Relaxed structures from a DFT study of an O vacancy near the interface of amorphous Al2O3 on amorphous SiO2

They can include metastable forms and reference structures, such as a clean host or a free molecule. Learned potentials proposed many of the starting structures, and made any amorphous part.

A periodic cell (Al52O148Si35), relaxed in r2SCAN:
235
Lattice="11 0 0 0 11 0 0 0 24.3453" pbc="T T T"
O 2.869 6.299 0.119
Al 2.421 8.208 0.098
Al 5.286 0.993 0.231
Al 2.619 2.998 0.237
Si 9 5.133 0.332
Si 7.215 7.436 0.304
O 4.239 8.564 0.382
O 1.224 1.945 0.46
Al 6 4.861 0.567
O 2.42 10.118 0.672
Al 1.025 0.177 0.761
O 4.135 2.25 0.764
Al 10.653 2.812 0.768
O 7.676 4.263 0.906
O 9.496 1.591 1.06
O 6.176 6.523 1.23
Al 9.917 7.642 1.314
O 8.177 8.223 1.379
Al 3.893 9.836 1.649
O 2.727 4.076 1.702
O 9.626 5.898 1.663
O 5.14 0.059 1.758
O 1.89 7.778 1.755
Al 2.473 6.029 1.915
O 5.562 4.187 2.179
O 0.088 3.621 2.265
Al 8.581 1.07 2.381
Al 4.106 3.212 2.482
O 0.682 10.79 2.504
Al 7.258 3.749 2.585
O 10.537 8.469 2.665
O 7.552 10.71 2.725
O 7.138 2.065 2.909
Al 1.309 9.064 2.878
Al 5.56 6.728 3.002
O 5.831 8.43 3.002
Al 7.464 9.003 2.952
Al 10.453 5.093 3.12
O 3.833 6.319 3.122
Al 5.936 0.743 3.211
O 3.112 9.727 3.211
O 1.323 5.557 3.272
Al 1.381 3.653 3.529
O 8.721 4.152 3.462
O 4.516 1.933 3.647
O 9.656 1.389 3.777
Al 0.351 0.795 3.9
O 1.678 1.94 3.995
O 3.058 3.929 4.238
O 6.662 5.852 4.187
O 9.824 6.29 4.221
O 8.388 8.499 4.323
Al 10.191 8.012 4.431
O 0.98 8.588 4.564
Al 9.393 2.91 4.726
Al 3.004 5.718 4.663
Al 3.895 10.163 4.709
O 5.584 10.787 4.692
O 10.962 3.82 4.767
Al 8.392 5.497 4.859
Al 3.281 2.198 5.007
O 0.188 10.968 5.491
O 3.007 0.422 5.599
O 3.532 8.728 5.688
O 8.322 3.941 5.82
O 4.386 5.736 5.771
Al 6.15 6.123 5.991
O 1.93 6.479 5.97
Al 1.813 8.227 6.037
Al 8.095 8.387 6.136
Al 6.517 0.129 6.233
O 9.908 2.057 6.23
O 9.973 8.135 6.224
O 8.128 10.324 6.197
Al 9.619 0.315 6.346
O 8.052 6.5 6.284
O 6.144 7.862 6.378
O 6.781 1.779 6.513
Al 1.588 0.061 6.597
O 3.622 2.89 6.637
Al 10.804 3.647 6.768
O 10.607 5.361 6.88
Al 4.703 8.627 6.967
Al 7.205 3.335 7.068
O 6.043 4.676 7.107
Al 4.243 4.554 7.221
O 5.541 10.149 7.264
O 1.468 3.905 7.425
O 1.653 9.464 7.399
Al 9.783 6.78 7.473
Al 1.413 5.695 7.552
O 1.401 1.321 7.785
O 9.911 0.101 8.082
Al 2.565 2.745 8.244
O 3.221 5.709 8.239
O 8.613 8.314 8.282
O 0.435 7.024 8.406
O 10.142 3.1 8.458
O 4.003 8.803 8.587
Al 10.862 1.513 8.736
O 8.788 5.825 8.794
O 7.416 3.41 8.897
O 4.196 3.551 8.951
Al 5.684 9.702 9.015
Al 8.877 9.938 8.994
Al 2.401 9.364 9.066
O 7.267 10.557 9.238
Al 9.036 4.143 9.358
Al 7.801 7.178 9.394
Al 5.822 3.694 9.734
O 6.233 8.026 9.654
O 5.004 0.16 9.765
O 1.785 2.66 9.93
Al 3.557 5.313 10.062
Al 0.637 6.873 10.147
O 2.423 10.819 10.064
O 1.617 5.393 10.222
O 5.518 5.312 10.295
O 1.853 8.197 10.332
O 10.921 0.929 10.392
Al 6.641 0.71 10.527
O 9.494 9.836 10.619
O 9.856 4.136 10.918
Al 1.66 1.206 10.973
O 8.3 1.169 11.004
O 5.948 2.443 11.026
O 7.754 6.728 11.097
O 3.934 6.839 11.087
O 10.288 7.228 11.139
Al 5.811 6.963 11.166
Al 4.027 10.776 11.172
Si 9.625 0.3 11.26
Al 1.377 3.94 11.308
Si 2.88 7.947 11.643
O 3.218 4.095 11.661
O 3.664 9.273 11.936
O 5.796 10.932 11.955
O 3.126 0.967 12.139
Si 9.033 7.047 12.111
O 7.611 3.992 12.173
O 0.928 2.301 12.299
Si 9.194 4.264 12.402
Si 6.43 2.998 12.538
O 0.836 4.885 12.705
O 10.136 0.492 12.788
O 1.942 7.342 12.789
O 6.004 7.755 12.751
O 9.241 5.739 13.043
O 8.575 8.247 13.092
O 5.29 3.917 13.222
Si 3.675 4.028 13.239
Si 10.724 1.911 13.361
O 9.674 3.114 13.404
Si 6.104 0.261 13.511
O 6.821 1.734 13.48
Si 1.602 5.956 13.597
Si 3.271 1.113 13.779
Si 7.079 8.407 13.756
O 3.162 2.7 14.046
O 3.062 5.309 14.024
O 6.922 10.021 14.092
O 4.68 0.482 14.246
O 2.143 0.234 14.511
O 0.672 6.405 14.822
O 0.078 1.669 14.91
O 7.05 7.723 15.227
Si 1.056 0.625 15.651
Si 10.963 6.526 16.246
O 0.301 10.338 16.219
O 9.798 5.42 16.496
O 10.303 7.991 16.477
O 1.811 1.358 16.848
Si 6.863 7.834 16.822
O 5.378 7.304 17.197
O 1.119 6.326 17.345
Si 10.681 9.322 17.312
O 7.097 9.408 17.286
O 8.124 1.185 17.635
O 7.774 6.714 17.562
O 1.708 3.788 17.688
Si 8.819 5.511 17.795
O 3.193 8.349 17.928
O 8.164 4.007 18.001
O 9.438 9.991 18.076
Si 7.946 10.577 18.084
Si 1.854 2.266 18.159
Si 1.853 5.272 18.296
O 3.411 5.721 18.306
Si 4.218 7.139 18.278
O 0.688 8.941 18.506
Si 7.985 2.509 18.634
O 3.281 2.038 18.896
O 9.709 6.05 19.049
Si 2.198 9.008 19.011
O 0.719 1.786 19.237
O 2.578 10.546 19.213
O 6.507 2.264 19.294
O 7.246 10.728 19.552
O 1.103 5.238 19.744
O 4.762 7.302 19.814
Si 3.297 0.789 19.931
O 9.035 2.411 19.89
O 4.794 0.38 20.238
Si 6.309 0.905 20.181
Si 10.656 5.721 20.325
O 2.395 8.168 20.386
Si 0.761 1.372 20.822
Si 3.729 7.529 21.05
O 9.739 4.665 21.129
O 10.933 0.046 21.206
O 2.345 1.192 21.203
Si 9.542 3.099 21.283
O 10.977 6.822 21.433
O 6.609 1.223 21.708
O 0.012 2.522 21.678
O 3.401 6.164 21.845
O 4.43 8.555 22.078
O 9.939 8.955 22.242
O 8.475 2.825 22.467
Si 10.147 10.518 22.543
Si 0.048 7.848 22.668
O 8.71 0.217 22.769
Si 7.693 1.459 22.867
O 1.563 8.318 22.96
O 2.589 3.992 23.196
Si 3.453 5.34 23.228
Si 5.077 9.135 23.408
O 4.995 10.713 23.454
O 4.995 4.946 23.578
O 6.553 8.462 23.633
O 8.097 6.281 23.89
O 10.966 10.637 23.905
O 10.102 4.158 24.119
O 10.56 7.311 24.121
O 6.855 1.632 24.239

A periodic cell (Al104O295Si70, charge +2), relaxed in HSE06:
469
Lattice="11 11 0 -11 11 0 0 0 24.3453" pbc="T T T"
Al 2.33 8.35 0.041
Al 2.457 19.244 0.094
Al 2.489 2.912 0.185
O 2.804 6.323 0.206
Si 7.081 7.405 0.234
Al -5.682 11.999 0.172
Al 5.277 12.022 0.151
Al 2.605 14.001 0.211
O 2.95 17.317 0.168
Si -1.974 5.196 0.302
Si -3.772 7.473 0.261
O 4.125 8.662 0.329
O 1.087 1.879 0.381
O -6.733 8.611 0.383
Si -2.185 16.125 0.367
O 1.149 13.051 0.497
Al 6.055 15.907 0.54
O -8.555 10.142 0.65
O 2.32 10.26 0.602
O -6.95 13.169 0.582
Al -5.065 15.804 0.567
Al -0.442 2.797 0.726
Al -10.007 11.119 0.727
O 4.118 13.255 0.725
O -3.28 4.269 0.846
Al 0.898 11.286 0.769
O 9.392 12.58 0.943
Al -0.407 13.898 0.857
O -3.423 15.328 1.125
O -4.749 6.55 1.25
O 6.015 6.531 1.158
Al -1.15 18.681 1.231
Al -1.114 7.697 1.289
O 8.091 8.215 1.259
O -2.829 8.34 1.288
O -1.487 12.67 1.289
Al 3.785 9.976 1.55
O -1.553 16.979 1.642
O -1.466 5.957 1.691
O 1.785 7.964 1.694
Al -7.077 9.883 1.66
O 5.139 11.064 1.67
O 2.709 15.038 1.716
O 2.545 3.707 1.823
O -5.87 11.171 1.772
O 1.978 18.819 1.77
Al 2.324 6.283 1.941
Al 2.621 17.146 1.967
O -5.643 15.131 2.079
O 5.616 15.155 2.12
Al -6.91 13.974 2.242
O -0.132 3.546 2.3
Al 8.564 11.958 2.264
O 0.062 14.786 2.359
O -10.324 10.748 2.476
O 0.645 10.913 2.522
Al 4.167 14.19 2.462
Al 7.284 14.647 2.453
O -0.529 8.585 2.623
O 7.527 10.628 2.649
Al -2.5 12.341 2.603
O -0.419 19.387 2.604
O -3.477 10.892 2.807
Al 5.378 6.71 2.897
O -5.159 8.562 2.893
Al 7.423 8.918 2.852
Al -3.536 9.165 2.852
Al 1.251 9.216 2.857
O 7.177 12.99 2.855
Al 1.317 20.058 2.871
O 1.143 5.562 3.038
Al -5.33 6.853 2.991
O 5.805 8.365 3.021
Al -3.991 15.092 3.006
Al -0.962 16.044 3.004
Al -0.62 5.107 3.098
O 3.074 9.838 3.143
Al 5.951 11.688 3.134
O -3.984 13.276 3.101
O 3.994 17.38 3.147
O 3.635 6.415 3.172
O -7.894 9.789 3.217
Al 1.612 14.792 3.247
Al 1.397 3.68 3.302
Al -5.1 11.855 3.273
O 1.639 16.607 3.421
O -2.448 4.161 3.551
O 9.657 12.295 3.636
O 4.551 12.865 3.582
O -6.641 12.979 3.666
O -2.364 15.288 3.727
Al 0.344 0.764 3.848
Al 0.35 11.948 3.917
O 1.693 13.104 3.892
O -4.731 16.563 3.945
O 1.569 1.985 3.958
O -1.382 12.413 3.987
O 3.286 14.914 4.128
O -2.555 19.357 4.128
O -2.7 8.424 4.183
O -4.306 5.974 4.287
O -1.148 6.321 4.261
Al -0.844 8.084 4.34
O -0.819 17.15 4.293
O 2.775 4.059 4.422
Al -0.761 18.902 4.373
Al -1.629 2.808 4.517
O 0.986 8.537 4.474
Al 3.909 10.236 4.622
O 5.611 10.767 4.633
Al 3.031 16.707 4.625
O 0.975 19.588 4.569
Al -7.138 10.264 4.715
O -5.462 10.841 4.714
O -0.197 3.838 4.792
Al 3.007 5.761 4.767
Al -2.593 5.551 4.903
Al 3.301 13.246 4.931
Al -7.923 13.313 4.981
O 0.32 10.982 5.429
Al -1.572 13.392 5.444
O -0.124 14.367 5.397
Al -1.864 16.157 5.423
O -10.822 10.98 5.467
O 3.059 11.504 5.539
O 3.583 8.782 5.575
O -8.047 11.513 5.608
O -7.437 8.805 5.692
O 4.313 16.669 5.818
Al -4.82 16.959 5.77
O 4.333 5.792 5.9
Al -4.998 6.067 5.943
Al 8.011 8.184 5.853
Al 1.876 8.366 5.937
O -2.494 4.057 6.033
Al -3.008 8.363 5.972
O -3.057 17.316 5.959
Al 1.862 19.29 6.023
O -1.332 1.959 6.091
O 1.934 6.611 6.061
O -1.08 8.621 6.075
O 8.108 10.222 6.059
O -2.615 14.631 6.125
O 6.176 7.773 6.205
O -3.027 10.149 6.211
Al 6.544 11.089 6.158
O 2.007 17.57 6.164
O -1.155 19.07 6.181
Al -4.52 11.085 6.265
Al 9.565 11.206 6.267
O -2.653 6.605 6.361
O -4.85 7.753 6.392
Al -1.238 10.471 6.432
O 6.784 12.76 6.441
Al -0.757 3.675 6.601
Al -9.45 11.106 6.585
Al 1.653 11.189 6.556
O -4.518 12.722 6.629
O 3.513 13.939 6.601
O -7.806 14.036 6.692
Al 4.771 8.58 6.836
O -1.445 12.263 6.755
O -0.692 16.449 6.775
Al -6.286 8.594 6.984
Al 0.029 14.917 7.039
O -5.007 15.564 6.978
O 6.101 15.635 7.01
O -0.121 5.212 7.143
Al 7.229 14.277 7.074
Al 4.23 4.471 7.228
O 5.613 10.08 7.209
Al -3.925 14.202 7.176
O 1.743 9.557 7.308
O -5.431 10.068 7.313
Al 4.304 15.483 7.255
O -9.346 9.518 7.406
Al 1.429 5.923 7.641
Al -1.268 6.685 7.644
Al -1.114 17.929 7.622
O 1.314 12.466 7.697
O 1.61 15.224 7.671
O 1.391 1.401 7.764
Al 1.875 16.943 7.87
O 9.907 11.068 8.014
O -0.843 10.507 8.188
Al 2.552 13.78 8.248
O 3.012 5.337 8.313
O -0.901 3.05 8.359
O 0.372 7.156 8.435
Al -0.456 12.329 8.352
Al -8.215 13.524 8.391
O -0.834 14.134 8.394
O 3.588 16.831 8.357
O -2.238 8.1 8.486
O 4.016 8.726 8.463
O 0.51 17.985 8.477
O -2.192 19.262 8.45
O -7.005 8.783 8.598
Al -0.167 1.477 8.655
O -6.605 14.237 8.812
O -2.235 16.821 8.75
O -2.229 5.651 8.86
O 7.409 14.335 8.896
O 4.306 14.498 8.863
Al 2.449 9.41 8.978
Al -5.253 9.633 9.047
Al 5.707 9.636 8.957
Al 8.926 9.918 9.017
O -3.623 14.407 8.953
Al -8.561 9.434 9.073
Al -2.026 9.704 9.202
O 7.295 10.474 9.234
Al -1.996 15.137 9.302
Al -1.968 3.994 9.436
Al -3.238 7.019 9.441
O -3.644 10.391 9.355
Al -3.162 18.155 9.421
O -4.764 7.934 9.642
O 6.243 7.958 9.596
O 5.033 11.101 9.7
O -5.909 11.123 9.771
Al -5.192 14.629 9.804
Al 5.837 14.663 9.756
O 1.82 2.757 9.893
O 1.96 13.741 9.937
O -8.517 10.946 9.991
O 2.445 10.874 9.95
Al 3.438 5.348 10.226
Al 0.591 7.012 10.201
O -0.139 12.048 10.179
Al 3.711 16.399 10.162
O 1.77 16.488 10.166
O -0.051 0.998 10.334
O 1.52 5.508 10.274
O 1.861 8.275 10.283
O -5.644 16.252 10.283
Al 0.675 17.907 10.259
O 5.59 16.295 10.351
O 1.877 19.265 10.35
Al 6.658 11.665 10.479
O 9.581 9.886 10.619
Al -4.294 11.648 10.561
O -1.431 9.866 10.81
Al 1.602 12.254 10.817
O -0.996 4.074 10.935
O 8.329 12.194 10.883
O -1.265 15.188 10.876
O -2.678 12.212 10.966
Al -9.326 12.287 10.958
O 5.952 13.41 11.018
O 3.902 6.902 11.06
Al 5.788 6.946 11.135
Al 4.019 10.825 11.107
O -5.058 13.409 11.094
O -3.28 17.68 11.105
O 4.005 17.919 11.136
O -0.748 18.248 11.133
O -3.259 6.719 11.163
Al -5.146 6.994 11.232
O -0.759 7.263 11.188
Al -6.917 10.851 11.179
Si -1.31 11.406 11.204
Si 9.657 11.358 11.216
Al 1.21 4.018 11.315
Al 1.549 14.967 11.271
Si 2.859 8.022 11.621
O 3.362 15.185 11.64
O 3.115 4.153 11.662
Si 2.922 19.018 11.656
O 3.647 9.337 11.899
O -7.338 9.364 11.924
O 5.806 10.938 11.904
O -3.294 3.915 12.022
O -5.186 10.953 11.997
O -7.876 12.024 12.119
O 3.094 11.992 12.059
Si -1.997 18.037 12.117
Si -1.993 7.068 12.177
O 0.966 13.39 12.187
O 0.903 2.351 12.269
O -3.452 15.022 12.261
Si -1.747 4.259 12.406
Si -1.858 15.282 12.374
Si 6.499 13.976 12.499
Si -4.606 13.994 12.595
O 0.942 15.968 12.589
O 1.905 7.373 12.727
O 5.959 7.749 12.704
O 10.135 11.544 12.743
O -0.748 11.605 12.704
O 0.774 4.934 12.752
O -4.997 7.813 12.784
O 1.985 18.392 12.785
O -1.786 5.723 13.048
O -1.745 16.743 13.036
O -2.484 19.233 13.076
Si 3.604 4.05 13.245
O -2.443 8.245 13.169
O -5.791 14.902 13.212
O 5.406 14.935 13.211
Si 3.787 15.069 13.23
Si -0.196 13.014 13.299
Si -0.271 1.93 13.365
O -1.321 3.129 13.439
O 6.88 12.711 13.432
O -1.286 14.17 13.358
Si 6.107 11.263 13.463
O -4.19 12.753 13.547
Si 1.57 6.019 13.601
Si -4.907 11.287 13.56
Si 1.673 16.982 13.571
Si 7.016 8.394 13.735
Si 3.273 12.141 13.692
Si -3.938 8.44 13.818
Si -7.758 12.142 13.772
O 3.024 5.354 14.005
O -7.92 13.725 14.035
O 3.217 13.735 13.958
O 3.14 16.343 13.992
O -4.099 10.049 14.149
O 6.884 10.007 14.052
O -6.35 11.529 14.246
O 4.685 11.527 14.166
O -8.881 11.237 14.469
O 2.163 11.271 14.453
O 0.67 6.502 14.822
O 0.176 12.777 14.841
O 0.718 17.372 14.784
O 0.077 1.662 14.897
O 6.945 7.716 15.199
O -3.991 7.736 15.263
Si -9.944 11.619 15.639
Si 1.073 11.665 15.589
O 0.251 10.396 16.106
Si -0.058 6.571 16.245
Si 0 17.507 16.207
O 0.305 21.341 16.21
O -1.232 5.469 16.447
O -1.182 16.422 16.442
O -0.635 18.982 16.424
O -0.706 8.037 16.462
Si 6.83 7.826 16.805
O 1.829 12.327 16.824
O -9.175 12.376 16.806
Si -4.159 7.846 16.861
O -5.641 7.319 17.225
Si -0.32 9.395 17.243
O 7.061 9.404 17.244
O 1.084 6.319 17.342
O 5.386 7.249 17.251
O -3.906 9.414 17.311
O 1.149 17.284 17.3
Si -0.321 20.309 17.285
O -3.192 17.737 17.492
O -3.255 6.707 17.566
O -2.907 12.209 17.572
O 8.127 12.171 17.596
O 1.62 3.772 17.726
O 1.699 14.746 17.679
Si -2.17 16.52 17.733
Si -2.205 5.504 17.754
O -2.837 3.992 17.927
O -7.85 8.301 17.928
O 3.198 8.307 17.918
O -2.847 15.028 17.923
O 9.406 9.955 18.013
O -1.554 10.055 18.023
Si 7.924 10.565 18.038
Si 1.828 2.244 18.146
Si -3.055 10.613 18.06
Si 1.849 13.224 18.143
Si 1.806 5.264 18.301
O 3.372 5.679 18.285
Si -6.806 7.115 18.288
Si 4.196 7.086 18.295
Si 1.863 16.234 18.268
O 3.421 16.681 18.293
O 0.717 9.037 18.411
O 0.667 19.954 18.5
Si -3.037 13.538 18.561
Si 7.987 13.505 18.581
O -7.739 13.04 18.869
O 3.266 13.021 18.895
O -1.318 6.02 19.013
Si -8.821 8.999 19.002
Si 2.203 9.002 18.974
O -1.281 17.044 18.993
O 0.716 1.68 19.204
O -8.404 10.529 19.175
O 2.653 10.508 19.221
O 0.71 12.705 19.198
O -4.514 13.302 19.222
O 6.513 13.268 19.242
O 7.219 10.726 19.5
O -3.727 10.789 19.535
O 1.106 16.23 19.706
O -1.963 2.435 19.84
O 1.073 5.28 19.756
O -6.277 7.291 19.826
O -1.986 13.444 19.816
O 4.688 7.226 19.85
Si -7.699 11.78 19.886
Si 3.299 11.783 19.938
Si 6.317 11.921 20.144
Si -4.701 11.955 20.124
O -6.196 11.385 20.168
Si -0.391 5.736 20.307
O 2.318 8.13 20.34
O 4.8 11.433 20.275
Si -0.338 16.722 20.273
O 2.364 19.184 20.391
Si 0.777 1.354 20.807
Si 0.731 12.334 20.79
O -1.29 4.676 21.123
Si -7.306 7.541 21.052
Si 3.635 7.511 21.052
O -1.254 15.676 21.081
Si -1.432 3.1 21.23
O -0.106 11.025 21.223
O -8.638 12.17 21.173
O 2.311 12.163 21.189
Si -1.47 14.114 21.207
O -0.052 0.072 21.308
O -0.138 6.879 21.392
O -0.002 17.811 21.385
O 0.064 2.575 21.578
O -0.013 13.514 21.603
O 6.674 12.248 21.654
O -4.443 12.316 21.65
O 3.299 6.205 21.934
O 3.392 17.189 21.874
O 4.303 8.605 22.035
O -6.633 8.588 22.078
O -1.059 19.922 22.182
O -1.172 8.98 22.322
O -2.531 13.866 22.399
O -2.425 2.766 22.459
Si 10.119 10.463 22.572
Si -0.933 10.552 22.55
Si 0.024 18.804 22.642
Si -0.056 7.856 22.654
O -2.361 11.271 22.729
O 8.68 11.15 22.795
Si 7.724 12.442 22.841
Si -3.352 12.531 22.799
O 1.447 8.363 22.934
O 1.527 19.265 23.006
O 2.603 15.033 23.213
Si 3.483 16.367 23.246
O 2.444 4.049 23.277
Si 3.365 5.357 23.3
Si 4.994 9.173 23.341
Si -5.918 9.137 23.378
O -5.925 10.707 23.428
O 4.957 10.75 23.382
O 4.894 4.908 23.594
O -4.467 8.419 23.551
O 6.434 8.44 23.566
O 5.026 15.973 23.575
O -3.079 17.206 23.844
O -2.92 6.299 23.859
O -0.15 10.718 23.928
O -0.127 21.475 23.986
O -0.863 4.219 24.125
O -0.491 7.253 24.11
O -0.536 18.249 24.06
O -4.164 12.735 24.18
O 6.842 12.656 24.181
O -1.042 15.173 24.204
